Relaxed point defects in SrGa2S4 (Fddd)

Each is one defect in a periodic cell, named by the atoms that it adds and removes. Nearby atoms may have rearranged, and its site needn't be the most stable one. Unless it was free, the lattice is the bulk crystal's, which may come from another functional.

One S vacancy (Ga16S31Sr8, charge +2), relaxed in r2SCAN:
55
Lattice="0 -10.3005 -6.1268 0 10.3005 -6.1268 10.5184 0 -6.1268" pbc="T T T"
Ga 9.59 -0.26 -16.366
S 10.472 1.591 -15.482
S 10.488 -1.994 -15.377
S 7.137 -0.053 -15.402
Ga 5.372 1.136 -14.273
Ga 10.467 -6.206 -14.239
Sr 7.927 -2.636 -13.718
S 7.001 5.118 -12.284
S 6.997 -5.131 -12.24
S 5.307 -1.951 -12.175
S 8.827 0.001 -12.231
S 5.342 1.586 -12.075
Ga 5.264 -4.044 -11.198
Sr 7.973 2.649 -10.791
Sr 7.832 -7.581 -10.741
Ga 5.388 -0.257 -10.722
Ga 5.317 5.389 -10.74
Sr 2.71 2.657 -10.62
Ga 10.477 6.215 -10.276
S 5.333 3.543 -9.364
S 5.356 7.08 -9.261
S 8.838 -5.154 -9.179
S 1.678 -5.15 -9.182
S 3.692 0.009 -9.222
S 1.737 5.159 -9.212
S 8.751 5.16 -9.203
S 5.282 -7.113 -9.123
S 7.13 0.049 -9.096
S 5.239 -3.575 -9.005
S 10.512 -1.58 -9.025
Ga 9.617 0.276 -8.165
Sr 2.75 7.624 -7.754
Sr 2.634 -2.579 -7.667
Ga 0.035 4.921 -7.67
Ga 5.26 -5.426 -7.635
Sr 7.857 -2.705 -7.646
Ga 5.327 0.278 -7.621
Ga 5.289 4.045 -7.175
Ga 0.022 1.148 -7.122
S 5.262 -1.604 -6.318
S 0.054 6.789 -6.317
S 5.263 1.97 -6.171
S 0.085 3.236 -6.193
S 3.577 -5.152 -6.097
S 0.042 -3.234 -6.07
S 1.753 0.002 -6.146
S 8.648 0.02 -6.145
S 3.56 5.148 -6.142
S 0.015 -6.787 -5.944
Ga 0.038 -1.148 -5.132
Ga 0.011 -4.92 -4.593
Sr 2.673 2.569 -4.59
Ga 5.333 -1.165 -4.128
S 3.679 -0.023 -3.008
S 0.012 2.006 -3.015

One S vacancy (Ga16S31Sr8, charge +1, atomic moments summing to 0.6 μB), loosely relaxed in r2SCAN:
55
Lattice="0 -10.3005 -6.1268 0 10.3005 -6.1268 10.5184 0 -6.1268" pbc="T T T"
Ga 9.527 -0.355 -16.302
S 10.495 1.548 -15.484
S 7.076 -0.001 -15.301
Ga 10.504 -6.238 -14.263
Ga 5.284 1.126 -14.233
Sr 7.947 -2.628 -13.741
S 7.003 5.123 -12.296
S 7.005 -5.123 -12.223
S 5.251 -1.954 -12.216
S 8.839 0 -12.234
S 5.221 1.617 -12.045
Ga 5.258 -4.026 -11.208
Sr 7.965 2.634 -10.79
Sr 7.855 -7.649 -10.732
Ga 5.31 -0.265 -10.732
Ga 5.323 5.403 -10.749
Sr 2.67 2.643 -10.593
S 5.333 3.562 -9.364
S 5.36 7.097 -9.272
S 1.729 -5.167 -9.173
S 8.832 -5.157 -9.175
S 0.109 -2.026 -9.194
S 3.634 0.009 -9.188
S 7.081 0.014 -9.186
S 1.728 5.158 -9.211
S 8.785 5.153 -9.209
S 5.267 -7.115 -9.121
S 5.259 -3.556 -9.011
Ga 9.568 0.324 -8.216
Sr 2.722 7.635 -7.78
Ga 5.257 -5.419 -7.651
Ga 5.336 0.272 -7.655
Ga 0.026 4.92 -7.664
Sr 7.897 -2.653 -7.628
Sr 2.662 -2.581 -7.639
Ga 5.307 4.054 -7.172
Ga 0.037 1.147 -7.138
S 5.291 -1.585 -6.304
S 0.068 6.779 -6.301
S 5.29 1.969 -6.195
S 0.077 3.235 -6.194
S 3.564 5.148 -6.154
S 3.581 -5.146 -6.096
S 0.039 -3.239 -6.067
S 1.759 0.002 -6.145
S 8.735 0.004 -6.15
S 0.012 -6.787 -5.952
Ga 0.051 -1.152 -5.123
Ga -0.001 -4.923 -4.595
Sr 2.69 2.572 -4.608
Ga 5.333 -1.117 -4.107
Ga 0.013 6.231 -4.115
S 0.093 2.017 -3.066
S 3.605 -0.028 -3.04
S 0.02 -1.563 -2.904

One Ga vacancy (Ga15S32Sr8, charge -2, atomic moments summing to 0.7 μB), relaxed in r2SCAN:
55
Lattice="0 -10.3005 -6.1268 0 10.3005 -6.1268 10.5184 0 -6.1268" pbc="T T T"
Ga 10.513 -0.124 -16.781
S 10.504 1.764 -15.515
S 10.493 -1.913 -15.391
S 6.984 0.008 -15.327
Ga 10.51 -6.228 -14.292
Ga 5.278 1.113 -14.241
Sr 7.91 -2.49 -13.693
S 6.984 5.138 -12.289
S 6.958 -5.136 -12.227
S 10.485 -3.205 -12.205
S 5.178 -1.958 -12.169
S 1.703 0.017 -12.224
S 10.495 -6.728 -12.099
S 8.582 -0.194 -12.036
S 5.286 1.598 -12.046
Ga 10.501 -0.997 -11.306
Ga 5.211 -4.042 -11.205
Sr 8.064 2.456 -10.918
Sr 7.875 -7.707 -10.678
Ga 10.502 -4.863 -10.737
Ga 5.301 -0.264 -10.682
Sr 2.612 2.584 -10.676
Ga 5.302 5.406 -10.731
S 5.331 3.551 -9.373
S 5.286 7.107 -9.252
S 1.721 -5.141 -9.208
S 8.805 -5.118 -9.202
S 3.553 0.003 -9.189
S 1.718 5.204 -9.248
S 8.795 5.157 -9.244
S 5.207 -7.108 -9.115
S 6.961 0.024 -9.128
S 5.22 -3.552 -9.007
Sr 7.94 -2.552 -7.695
Ga 0.022 4.824 -7.704
Sr 2.606 7.744 -7.699
Ga 5.241 -5.407 -7.648
Sr 2.55 -2.496 -7.553
Ga 5.243 0.26 -7.646
Ga 5.266 4.039 -7.179
S 0.036 2.911 -6.614
S 5.307 -1.599 -6.29
S 0.024 6.672 -6.316
S 5.24 1.966 -6.177
S 3.517 5.133 -6.166
S 3.565 -5.138 -6.095
S 8.816 0.031 -6.116
S 1.883 -0.19 -5.949
Sr 2.503 2.425 -4.766
Ga 5.246 -1.099 -4.097
Ga 0.004 6.308 -4.096
S 3.56 0.016 -3
S 0.016 1.972 -2.986
S 0.01 -1.574 -2.899
Ga 0.006 0.239 -1.521

One interstitial S atom (Ga16S33Sr8, charge -2), loosely relaxed in r2SCAN:
57
Lattice="0 -10.3005 -6.1268 0 10.3005 -6.1268 10.5184 0 -6.1268" pbc="T T T"
S 7.064 -0.193 -15.524
S 10.498 -1.978 -15.42
Ga 10.512 -6.269 -14.293
Ga 5.812 1.276 -14.21
Sr 7.888 -2.596 -13.79
S 7.886 2.408 -13.791
Ga 9.959 1.278 -13.377
S 1.727 -0.021 -12.27
S 6.986 -5.161 -12.231
S 5.276 -1.976 -12.166
S 6.907 5.276 -12.23
S 10.508 -6.739 -12.093
S 8.717 -0.194 -12.059
S 5.142 1.546 -12.021
Ga 5.254 -4.058 -11.197
Sr 7.862 2.599 -10.886
Ga 0 -0.279 -10.772
Ga 5.257 -0.277 -10.684
Sr 2.629 2.556 -10.728
Ga 5.198 5.429 -10.724
Sr 7.913 -7.701 -10.568
S 0.116 1.544 -9.435
S 5.266 3.561 -9.365
S 1.715 -5.161 -9.2
S 8.869 -5.025 -9.225
S 3.533 -0.021 -9.183
S 8.791 5.14 -9.227
S 1.751 5.153 -9.206
S 5.212 7.081 -9.224
S 5.082 -7.065 -9.148
S 6.952 0.007 -9.148
S 10.509 1.949 -9.142
S 5.224 -3.534 -9.011
Ga 5.24 -5.401 -7.652
Sr 2.563 -2.52 -7.653
Sr 7.889 -2.535 -7.665
Ga 5.229 0.248 -7.651
Ga 0.02 4.896 -7.678
Sr 2.697 7.779 -7.676
Ga 5.263 4.03 -7.164
S 5.181 -1.614 -6.307
S 1.573 0.064 -6.263
S 0.034 6.762 -6.321
S 8.826 0.007 -6.183
S 5.271 1.95 -6.182
S 0.177 3.232 -6.185
S 3.509 -5.147 -6.123
S 0.049 -3.222 -6.1
S 3.541 5.138 -6.13
Ga 0.073 -1.128 -5.107
Ga 0.06 -4.875 -4.603
Sr 2.63 2.432 -4.601
Ga 5.191 -1.128 -4.097
Ga 0.003 6.242 -4.135
S 0.082 -1.614 -2.899
S 3.688 0.063 -2.941
Ga 0.033 0.245 -1.551

One interstitial S atom (Ga16S33Sr8, charge -1, atomic moments summing to 0.6 μB), relaxed in r2SCAN:
57
Lattice="0 -10.3005 -6.1268 0 10.3005 -6.1268 10.5184 0 -6.1268" pbc="T T T"
S 10.493 -1.965 -15.403
S 7.01 -0.095 -15.42
Ga 10.502 -6.266 -14.288
Ga 5.492 1.23 -14.257
Sr 7.888 -2.6 -13.791
S 7.889 2.355 -13.79
Ga 10.286 1.233 -13.327
S 1.727 -0.022 -12.272
S 6.927 5.194 -12.282
S 6.989 -5.157 -12.225
S 5.283 -1.964 -12.186
S 8.769 -0.094 -12.166
S 10.498 -6.745 -12.089
S 5.145 1.561 -12.033
Ga 5.254 -4.046 -11.212
Ga 0.016 -0.278 -10.762
Sr 7.884 2.568 -10.84
Ga 5.243 -0.28 -10.694
Sr 2.63 2.57 -10.728
Ga 5.235 5.405 -10.735
Sr 7.893 -7.733 -10.615
S 0.115 1.562 -9.422
S 5.278 3.555 -9.368
S 5.257 7.089 -9.254
S 5.075 -7.049 -9.167
S 1.712 -5.155 -9.184
S 8.848 -5.109 -9.174
S 3.532 -0.022 -9.184
S 6.956 -0.003 -9.176
S 8.789 5.144 -9.232
S 1.741 5.17 -9.219
S 10.516 1.95 -9.133
S 5.222 -3.528 -9.021
Ga 5.208 -5.386 -7.665
Sr 7.888 -2.551 -7.665
Sr 2.568 -2.545 -7.655
Ga 5.242 0.256 -7.669
Ga 0.051 4.914 -7.666
Sr 2.692 7.755 -7.674
Ga 5.274 4.032 -7.166
S 5.214 -1.604 -6.31
S 0.035 6.771 -6.31
S 1.64 0.041 -6.208
S 8.821 -0.004 -6.153
S 5.262 1.949 -6.191
S 0.187 3.253 -6.165
S 3.518 -5.131 -6.112
S 0.001 -3.212 -6.07
S 3.545 5.145 -6.145
Ga 0.048 -1.122 -5.093
Ga 0.022 -4.897 -4.594
Sr 2.631 2.497 -4.6
Ga 5.211 -1.123 -4.11
Ga 0.004 6.254 -4.121
S 3.618 0.04 -2.995
S 0.046 -1.601 -2.893
Ga 0.017 0.255 -1.533

One interstitial Sr atom (Ga16S32Sr9, charge +2), relaxed in r2SCAN:
57
Lattice="0 -10.3005 -6.1268 0 10.3005 -6.1268 10.5184 0 -6.1268" pbc="T T T"
S 10.491 1.599 -15.499
S 10.413 -1.971 -15.423
S 6.948 -0.07 -15.33
Ga 5.243 1.115 -14.25
Sr 7.889 -2.574 -13.416
S 10.467 6.734 -12.427
S 6.955 5.201 -12.287
S 6.943 -5.173 -12.2
S 5.227 -1.963 -12.16
S 1.743 0.002 -12.248
S 8.838 0.023 -12.196
S 10.496 -6.756 -12.074
S 5.279 1.605 -12.072
Ga 5.182 -4.073 -11.218
Sr 7.891 7.723 -10.895
Sr 7.845 -7.758 -10.731
Ga 0.059 -0.223 -10.738
Ga 5.222 -0.239 -10.712
Sr 2.631 2.576 -10.706
Sr 7.934 2.609 -10.732
Ga 5.204 5.371 -10.736
S 5.29 3.548 -9.371
S 5.369 7.12 -9.293
S 8.822 -5.217 -9.216
S 3.531 -0.009 -9.184
S 6.956 0.068 -9.221
S 1.729 5.162 -9.187
S 8.832 5.221 -9.199
S 5.265 -7.121 -9.119
S 1.785 -5.176 -9.134
S 10.513 1.97 -9.114
S 5.166 -3.573 -9.029
Sr 7.889 -2.573 -8.275
Ga 0.019 -6.264 -8.122
Ga 5.21 -5.415 -7.657
Ga 5.255 0.283 -7.691
Ga 0.007 4.866 -7.692
Sr 2.6 -2.557 -7.642
Sr 2.663 7.708 -7.643
Ga 0.015 1.125 -7.176
Ga 5.243 4.024 -7.174
S 5.316 -1.586 -6.301
S 8.824 -0.052 -6.158
S 1.765 0.02 -6.175
S 5.241 1.945 -6.19
S 0.019 3.203 -6.194
S 3.494 5.131 -6.169
S 3.52 -5.15 -6.119
S 0.034 -3.189 -6.028
Ga 0.081 -1.078 -5.092
Ga 0.035 -4.914 -4.585
Sr 2.631 2.574 -4.611
Ga 5.112 -1.047 -4.108
Ga 0.15 6.196 -4.108
S 3.477 0.025 -3.007
S 0.095 -1.576 -2.905
Ga 0.05 0.263 -1.529

One interstitial Ga atom (Ga17S32Sr8, charge +3), loosely relaxed in r2SCAN:
57
Lattice="0 -10.3005 -6.1268 0 10.3005 -6.1268 10.5184 0 -6.1268" pbc="T T T"
S 10.429 1.539 -15.58
S 10.488 -1.974 -15.395
S 7.069 -0.097 -15.382
Ga 5.459 0.894 -14.125
Sr 7.889 -2.672 -13.793
Ga 7.888 3.873 -13.792
Ga 10.315 0.904 -13.451
S 9.791 3.184 -12.694
S 1.758 -0.047 -12.263
S 6.956 5.343 -12.263
S 6.939 -5.204 -12.247
S 5.291 -1.971 -12.194
S 8.707 -0.096 -12.198
S 5.347 1.54 -11.999
Ga 5.213 -4.065 -11.261
Ga 10.509 -1.117 -11.204
Sr 7.893 -7.877 -11.055
Ga 0.015 -0.329 -10.798
Ga 5.244 -0.331 -10.656
Sr 2.628 2.437 -10.728
Ga 5.104 5.352 -10.632
Sr 7.884 2.422 -10.4
S 5.233 3.497 -9.357
S 5.26 7.086 -9.254
S 1.781 -5.202 -9.185
S 8.822 -4.956 -9.193
S 3.5 -0.047 -9.193
S 1.764 5.101 -9.222
S 8.839 5.096 -9.211
S 5.182 -3.525 -9.067
S 6.915 -0.041 -9.103
S 5.987 -7.119 -8.764
Ga 0.051 -6.3 -8.175
Sr 2.542 -2.539 -7.68
Sr 7.888 -2.448 -7.664
Ga 0.111 5.076 -7.703
Ga 5.147 -5.229 -7.631
Ga 5.162 0.22 -7.634
Sr 2.719 7.762 -7.649
Ga 5.208 4.001 -7.157
S 5.175 -1.635 -6.294
S 0.075 6.776 -6.264
S 8.861 -0.042 -6.224
S 1.607 0.114 -6.193
S 5.179 1.927 -6.162
S 3.496 -5.203 -6.109
S 0 -3.211 -6.071
S 3.476 5.099 -6.147
S 0.026 -6.801 -5.976
Ga 0.16 -4.947 -4.702
Sr 2.632 2.507 -4.601
Ga 5.268 -1.121 -4.122
Ga 0.046 6.234 -4.072
S 3.65 0.112 -3.01
S 0.082 1.925 -3.038
S 0.083 -1.635 -2.907
Ga 0.095 0.219 -1.566

One interstitial Ga atom (Ga17S32Sr8, charge +2, atomic moments summing to 0.6 μB), loosely relaxed in r2SCAN:
57
Lattice="0 -10.3005 -6.1268 0 10.3005 -6.1268 10.5184 0 -6.1268" pbc="T T T"
S 10.451 1.571 -15.53
S 10.487 -1.964 -15.388
S 7.013 -0.033 -15.371
Ga 5.341 1.018 -14.221
Sr 7.889 -2.614 -13.791
Ga 7.888 3.487 -13.793
Ga 10.434 1.016 -13.362
S 10.184 3.202 -12.472
S 6.952 5.187 -12.311
S 6.957 -5.183 -12.247
S 10.484 -3.213 -12.176
S 5.291 -1.965 -12.201
S 1.739 -0.034 -12.243
S 8.764 -0.035 -12.21
S 5.326 1.572 -12.05
Ga 5.232 -4.051 -11.242
Ga 10.517 -1.116 -11.198
Sr 7.871 -7.852 -10.985
Ga 0.003 -0.293 -10.761
Ga 5.257 -0.296 -10.696
Sr 2.629 2.483 -10.728
Ga 5.17 5.356 -10.677
Sr 7.906 2.449 -10.471
S 5.252 3.51 -9.364
S 5.295 7.088 -9.276
S 1.758 -5.183 -9.184
S 3.52 -0.034 -9.214
S 1.756 5.137 -9.228
S 8.823 5.117 -9.208
S 8.823 -5.111 -9.148
S 6.939 -0.043 -9.141
S 5.589 -7.099 -8.991
S 5.199 -3.522 -9.048
Ga 0.03 -6.281 -8.162
Ga 5.13 -5.297 -7.665
Sr 2.551 -2.548 -7.672
Sr 7.888 -2.513 -7.664
Ga 5.194 0.228 -7.666
Ga 0.127 5.004 -7.668
Sr 2.71 7.753 -7.657
Ga 5.23 4.02 -7.166
S 5.205 -1.625 -6.311
S 0.059 6.775 -6.281
S 1.677 0.046 -6.159
S 8.839 -0.044 -6.189
S 5.19 1.932 -6.194
S 3.503 -5.164 -6.102
S 3.501 5.118 -6.145
S 0.006 -6.79 -5.965
Ga 0.089 -4.945 -4.652
Sr 2.631 2.535 -4.601
Ga 5.26 -1.116 -4.129
Ga 0.028 6.248 -4.088
S 3.58 0.047 -3.044
S 0.069 1.931 -3.005
S 0.053 -1.628 -2.891
Ga 0.065 0.225 -1.538

S in place of one Sr atom (Ga16S33Sr7, charge +2), loosely relaxed in r2SCAN:
56
Lattice="0 -10.3005 -6.1268 0 10.3005 -6.1268 10.5184 0 -6.1268" pbc="T T T"
S 10.495 1.603 -15.497
S 6.982 0.025 -15.323
Ga 5.246 1.162 -14.312
Ga 10.392 -5.559 -13.984
Sr 7.778 -2.629 -13.935
S 6.994 -5.121 -12.286
S 5.294 -1.951 -12.277
S 1.652 0.043 -12.314
S 7.01 5.075 -12.303
S 10.446 -3.294 -12.222
S 10.463 -6.766 -12.136
S 5.325 1.678 -12.13
S 8.831 0.084 -11.99
Ga 5.288 -4.02 -11.23
Ga 5.151 -0.193 -10.949
Sr 2.69 2.66 -10.785
Ga 5.339 5.344 -10.791
Sr 7.82 -7.713 -10.714
Ga 0.004 -0.273 -10.709
Ga 10.484 -4.957 -10.645
S 8.288 1.343 -10.266
Ga 10.51 6.298 -10.294
S 5.303 3.537 -9.397
S 5.25 7.117 -9.374
S 7.04 -0.112 -9.341
S 3.617 0.013 -9.277
S 8.755 5.249 -9.268
S 5.235 -7.061 -9.172
S 1.668 -5.161 -9.162
S 0.043 -1.947 -9.23
S 1.73 5.14 -9.224
S 8.82 -5.247 -9.125
S 5.299 -3.51 -9.051
S 9.862 1.774 -9.067
Ga 5.303 -5.384 -7.663
Sr 2.683 -2.618 -7.731
Sr 2.724 7.716 -7.719
Ga 10.383 -0.003 -7.591
Ga 5.14 0.352 -7.639
Ga 0.066 4.856 -7.65
Sr 7.905 -2.766 -7.547
Ga 5.26 4.128 -7.261
Ga 0.125 1.279 -7.164
S 5.291 -1.525 -6.383
S 0.094 6.754 -6.344
S 3.572 -5.116 -6.164
S 1.714 -0.043 -6.183
S 5.271 2.03 -6.235
S 8.74 -0.149 -6.052
S 0.105 3.227 -6.103
S 3.551 5.196 -6.143
Ga 0.135 -1.236 -5.087
Sr 2.724 2.645 -4.638
Ga 5.271 -1.072 -4.149
S 3.528 0.043 -3.114
S 0.005 -1.748 -2.922

S in place of one Sr atom (Ga16S33Sr7, charge +4), loosely relaxed in r2SCAN:
56
Lattice="0 -10.3005 -6.1268 0 10.3005 -6.1268 10.5184 0 -6.1268" pbc="T T T"
S 10.513 1.552 -15.574
S 6.72 0.127 -15.298
Ga 4.882 1.111 -14.43
Ga 10.454 -6.488 -14.273
Ga 10.492 4.849 -13.857
Sr 7.964 -2.546 -13.749
Ga 10.216 1.398 -13.434
S 6.937 5.028 -12.35
S 6.933 -5.152 -12.283
S 5.19 -1.978 -12.269
S 1.723 -0.023 -12.264
S 9.066 -0.043 -12.23
S 5.066 1.575 -12.248
Ga 5.38 -3.938 -11.177
Sr 7.956 -7.777 -10.848
Ga 0.024 -0.363 -10.782
Ga 5.141 -0.265 -10.776
Sr 7.914 2.512 -10.733
Sr 2.609 2.58 -10.707
Ga 5.304 5.391 -10.741
Ga 10.372 6.325 -10.339
S 6.942 -0.041 -9.361
S 5.262 3.52 -9.392
S 8.803 -5.201 -9.251
S 5.402 7.069 -9.256
S 4.832 -6.987 -9.238
S 1.841 -5.21 -9.236
S 0.075 -2.015 -9.245
S 3.52 0.032 -9.173
S 1.731 5.143 -9.171
S 8.891 5.115 -9.173
S 5.172 -3.521 -9.021
S 10.474 -1.649 -8.915
Ga 5.327 0.258 -7.762
Sr 7.893 -2.628 -7.739
Sr 2.547 7.712 -7.695
Ga 5.128 -5.294 -7.582
Ga 10.486 0.246 -7.603
Sr 2.687 -2.406 -7.501
Ga 5.421 3.802 -7.196
S 5.374 -1.642 -6.423
S 0.007 6.713 -6.354
S 5.347 1.849 -6.17
S 0.06 3.23 -6.17
S 8.785 -0.086 -6.095
S 0.049 -6.721 -5.956
S 3.497 -5.054 -6.048
S 0.103 -3.13 -6.031
S 3.511 4.971 -5.841
S 2.207 0.063 -5.257
Ga 0.212 -1.115 -4.913
Ga 0.046 -4.853 -4.585
Ga 5.376 -1.263 -4.254
S 2.926 3.777 -4.267
S 3.323 -0.31 -3.535
S 0.012 1.857 -3.034

S in place of one Sr atom (Ga16S33Sr7, charge -2), loosely relaxed in r2SCAN:
56
Lattice="0 -10.3005 -6.1268 0 10.3005 -6.1268 10.5184 0 -6.1268" pbc="T T T"
S 10.505 -1.963 -15.403
S 7.013 -0.021 -15.288
Ga 5.27 1.142 -14.274
Sr 7.889 -2.687 -13.806
Ga 10.286 0.777 -13.348
S 9.581 2.794 -12.61
S 1.738 0.042 -12.276
S 6.995 -5.178 -12.173
S 10.504 -3.256 -12.23
S 8.613 -0.313 -12.159
S 7 5.168 -12.163
S 5.299 -1.964 -12.133
S 5.276 1.574 -12.033
Ga 5.265 -4.047 -11.158
Ga 10.483 -1.202 -11.192
Ga 0.027 -0.298 -10.784
Ga 5.266 -0.276 -10.667
Sr 2.643 2.572 -10.662
Ga 5.264 5.409 -10.693
Sr 7.927 -7.74 -10.639
Sr 7.8 2.482 -10.412
S 0.015 1.487 -9.374
S 1.909 5.386 -9.373
S 5.226 3.576 -9.281
S 8.889 5.117 -9.225
S 5.318 7.109 -9.232
S 5.397 -7.091 -9.079
S 9.027 -5.153 -9.092
S 1.807 -5.092 -9.102
S 6.958 -0.084 -9.115
S 3.559 -0.002 -9.147
S 5.3 -3.566 -8.957
Ga 0.118 -6.301 -8.175
Ga 0.359 5.147 -7.696
Ga 5.336 -5.439 -7.598
Sr 2.588 -2.565 -7.604
Sr 7.928 -2.609 -7.602
Ga 5.259 0.276 -7.596
Sr 2.765 7.831 -7.645
Ga 5.222 3.994 -7.05
S 5.251 -1.599 -6.259
S 0.096 6.934 -6.267
S 8.826 -0.002 -6.15
S 0.966 3.587 -6.223
S 3.592 -5.179 -6.107
S 1.58 -0.032 -6.143
S 5.338 1.931 -6.117
S 3.559 5.234 -6.13
S 0.035 -6.772 -5.946
Ga 0.075 -4.901 -4.616
Ga 5.26 -1.087 -4.062
Ga 0.128 6.226 -4.11
S 3.569 0.014 -3.038
S 0.001 1.951 -3.032
S 0.029 -1.611 -2.857
Ga 0.017 0.295 -1.554

S in place of one Sr atom (Ga16S33Sr7, charge -4), loosely relaxed in r2SCAN:
56
Lattice="0 -10.3005 -6.1268 0 10.3005 -6.1268 10.5184 0 -6.1268" pbc="T T T"
S 7.018 -0.174 -15.689
S 10.516 -1.985 -15.372
Ga 10.512 -6.329 -14.25
Ga 5.646 1.063 -14.113
Sr 7.892 -2.702 -13.87
S 8.915 -0.021 -13.345
S 7.418 1.127 -12.563
S 6.966 -5.164 -12.213
S 6.983 5.214 -12.243
S 10.34 -3.019 -12.053
S 5.359 -1.914 -12.141
S 1.776 -0.067 -12.092
S 4.696 1.667 -12.061
S 10.454 -6.661 -12.028
Ga 5.273 -3.995 -11.182
Ga 10.013 -0.578 -10.855
Sr 7.89 -7.743 -10.673
Ga 10.447 -4.747 -10.706
Ga 0.009 -0.257 -10.69
Ga 5.288 -0.066 -10.735
Ga 5.297 5.331 -10.715
Sr 2.539 2.695 -10.633
S 0.106 1.689 -9.457
S 5.222 3.524 -9.327
S 5.218 7.057 -9.26
S 3.513 -0.015 -9.178
S 8.813 5.078 -9.177
S 1.689 5.265 -9.206
S 5.367 -7.144 -9.062
S 1.744 -5.159 -9.086
S 8.807 -5.151 -9.102
S 6.937 0.006 -9.138
S 5.208 -3.565 -8.988
Ga 5.206 0.227 -7.679
Ga 5.305 -5.413 -7.61
Sr 7.914 -2.524 -7.632
Ga 0.047 4.903 -7.627
Sr 2.725 7.757 -7.563
Sr 2.446 -2.512 -7.486
Ga 0.299 1.223 -7.243
Ga 5.243 4.025 -7.162
S 5.138 -1.648 -6.335
S 5.282 1.939 -6.177
S 0.174 3.211 -6.183
S 0.048 6.715 -6.205
S 3.556 -5.129 -6.108
S 1.836 0.097 -6.102
S 8.864 0.058 -6.124
S 3.552 5.156 -6.069
Sr 2.722 2.499 -4.497
Ga 5.159 -1.151 -4.151
Ga 0.006 6.179 -4.04
S 3.691 0.015 -2.886
S 0.243 1.894 -2.875
S 0.181 -1.749 -2.611
Ga 0.147 0.159 -1.443

S in place of one Sr atom (Ga16S33Sr7, charge +3, atomic moments summing to 0.7 μB), loosely relaxed in r2SCAN:
56
Lattice="0 -10.3005 -6.1268 0 10.3005 -6.1268 10.5184 0 -6.1268" pbc="T T T"
Ga 10.516 -0.339 -16.92
S 10.508 1.579 -15.586
S 6.825 -0.035 -15.296
Ga 5.216 1.234 -14.361
Ga 10.428 -6.44 -14.298
Ga 10.469 4.903 -13.882
Sr 7.926 -2.571 -13.739
Ga 10.164 1.386 -13.457
S 6.91 -5.18 -12.289
S 1.713 -0.006 -12.267
S 10.432 3.254 -12.348
S 5.202 -2.008 -12.219
S 9.065 -0.055 -12.215
S 6.992 5.082 -12.24
S 5.163 1.522 -12.148
Ga 5.37 -3.988 -11.134
Sr 7.886 -7.76 -10.794
Ga 5.173 -0.316 -10.715
Sr 7.863 2.509 -10.697
Sr 2.627 2.566 -10.744
Ga 5.275 5.376 -10.732
Ga 10.363 6.342 -10.322
S 1.766 -5.145 -9.35
S 5.227 3.501 -9.37
S 8.797 -5.142 -9.284
S 6.948 -0.058 -9.278
S 5.256 -7.052 -9.187
S 0.036 -1.978 -9.244
S 3.514 -0.006 -9.151
S 10.51 1.893 -9.179
S 1.721 5.145 -9.189
S 8.835 5.141 -9.176
S 5.306 7.029 -9.216
S 5.216 -3.588 -8.977
S 10.469 -1.627 -8.927
Sr 7.886 -2.614 -7.703
Ga 5.299 0.242 -7.707
Sr 2.557 7.746 -7.718
Ga 5.274 -5.449 -7.595
Ga 10.489 0.275 -7.623
Sr 2.732 -2.484 -7.521
Ga 5.349 3.804 -7.173
S 5.365 -1.662 -6.375
S 0.006 6.742 -6.351
S 3.552 -5.153 -6.115
S 0.124 -3.127 -6.057
S 8.778 -0.041 -6.121
S 5.276 1.848 -6.14
S 0.035 -6.711 -5.98
S 3.473 5.097 -5.964
S 2.241 0.027 -5.286
Ga 0.251 -1.114 -4.927
Ga 0.05 -4.847 -4.612
S 2.613 3.866 -4.571
Ga 5.304 -1.286 -4.197
S 3.339 -0.219 -3.519

S in place of one Sr atom (Ga16S33Sr7, charge +1, atomic moments summing to 0.7 μB), loosely relaxed in r2SCAN:
56
Lattice="0 -10.3005 -6.1268 0 10.3005 -6.1268 10.5184 0 -6.1268" pbc="T T T"
S 6.958 0.039 -15.37
Ga 5.246 1.168 -14.318
Ga 10.428 -5.422 -13.893
Sr 7.845 -2.546 -13.916
S 1.641 0.017 -12.369
S 7.005 -5.113 -12.285
S 5.3 -1.931 -12.263
S 8.823 -0.105 -12.346
S 7.012 5.09 -12.296
S 10.484 -6.776 -12.128
S 5.309 1.684 -12.135
Ga 5.3 -4.005 -11.234
Ga 5.199 -0.172 -10.919
Sr 2.677 2.628 -10.794
Ga 5.344 5.373 -10.782
Sr 7.845 -7.726 -10.727
Ga 0.023 -0.271 -10.734
S 8.118 1.623 -9.921
S 0.017 1.595 -9.41
S 5.272 3.56 -9.391
S 5.262 7.132 -9.352
S 0.1 -1.958 -9.272
S 3.62 0.008 -9.28
S 5.231 -7.053 -9.18
S 1.691 -5.167 -9.153
S 7.035 -0.021 -9.24
S 1.757 5.091 -9.188
S 8.781 5.28 -9.226
S 8.842 -5.277 -9.123
S 10.487 -1.71 -9.135
S 5.317 -3.51 -9.05
S 9.821 1.893 -8.871
Ga 5.308 -5.385 -7.662
Sr 2.691 -2.603 -7.719
Sr 2.696 7.717 -7.743
Sr 7.927 -2.777 -7.571
Ga 10.348 -0.007 -7.625
Ga 5.163 0.342 -7.648
Ga 0.074 4.779 -7.625
Ga 0.007 1.13 -7.194
Ga 5.269 4.128 -7.244
S 5.282 -1.539 -6.383
S 0.099 6.705 -6.356
S 3.584 -5.117 -6.155
S 1.741 -0.053 -6.197
S 5.272 2.028 -6.232
S 0.014 -3.379 -6.099
S 0.074 3.128 -6.13
S 3.56 5.204 -6.135
S 8.732 -0.211 -6.047
Ga 0.021 -1.177 -5.213
Sr 2.687 2.616 -4.672
Ga 0.01 -5.002 -4.494
Ga 5.248 -1.071 -4.162
Ga 0.017 6.276 -4.17
S 3.519 0.046 -3.109
